Relaxed surfaces of Ti3Mg2AlB12 (P6/mmm)

Miller indices refer to the conventional cell with roughly a = 3.0 Å, c = 20.0 Å. A slab's termination, or an adsorbate's site, needn't be the most stable one. Unless it was free, the lattice is the bulk crystal's, which may come from another functional.

A (0001) slab (2 Al, 24 B, 4 Mg and 6 Ti atoms), relaxed in r2SCAN with the first 22 atoms held:
36
Lattice="3.0297 0 0 0 5.2475 0 0 0 34.6893" pbc="T T F"
B 1.515 0.875 12.352
B 0 1.749 12.352
B 0 3.498 12.352
B 1.515 4.373 12.352
Ti 0 0 13.961
Ti 1.515 2.624 13.961
B 1.515 0.875 15.57
B 0 1.749 15.57
B 0 3.498 15.57
B 1.515 4.373 15.57
Ti 0 0 17.172
Ti 1.515 2.624 17.172
B 1.515 0.875 18.781
B 0 1.749 18.781
B 0 3.498 18.781
B 1.515 4.373 18.781
Mg 0 0 20.572
Mg 1.515 2.624 20.572
B 1.515 0.875 22.382
B 0 1.749 22.382
B 0 3.498 22.382
B 1.515 4.373 22.382
Mg 0 0 7.527
B 1.515 0.895 9.165
B 0 1.761 9.175
B 0 3.487 9.175
B 1.515 4.352 9.165
Ti 0 0 10.728
Ti 1.515 2.624 10.726
Al 0 0 23.992
Al 1.515 2.624 23.959
B 1.515 0.867 25.515
B 0 1.729 25.52
B 0 3.519 25.52
B 1.515 4.381 25.515
Mg 1.515 2.624 27.2

A (0001) slab (1 Al, 12 B, 2 Mg and 3 Ti atoms), relaxed in r2SCAN with the first 9 atoms held:
18
Lattice="3.0297 0 0 -1.5148 2.6238 0 0 0 32.8784" pbc="T T F"
Mg 0 0 12.307
B 1.515 0.875 14.097
B 0 1.749 14.097
Ti 0 0 15.706
B 1.515 0.875 17.309
B 0 1.749 17.309
Ti 0 0 18.918
B 1.515 0.875 20.527
B 0 1.749 20.527
B 1.515 0.875 7.403
B 0 1.749 7.403
Al 0 0 8.892
B 1.515 0.875 10.511
B 0 1.749 10.511
Ti 0 0 22.135
B 1.515 0.875 23.729
B 0 1.749 23.729
Mg 0 0 25.529
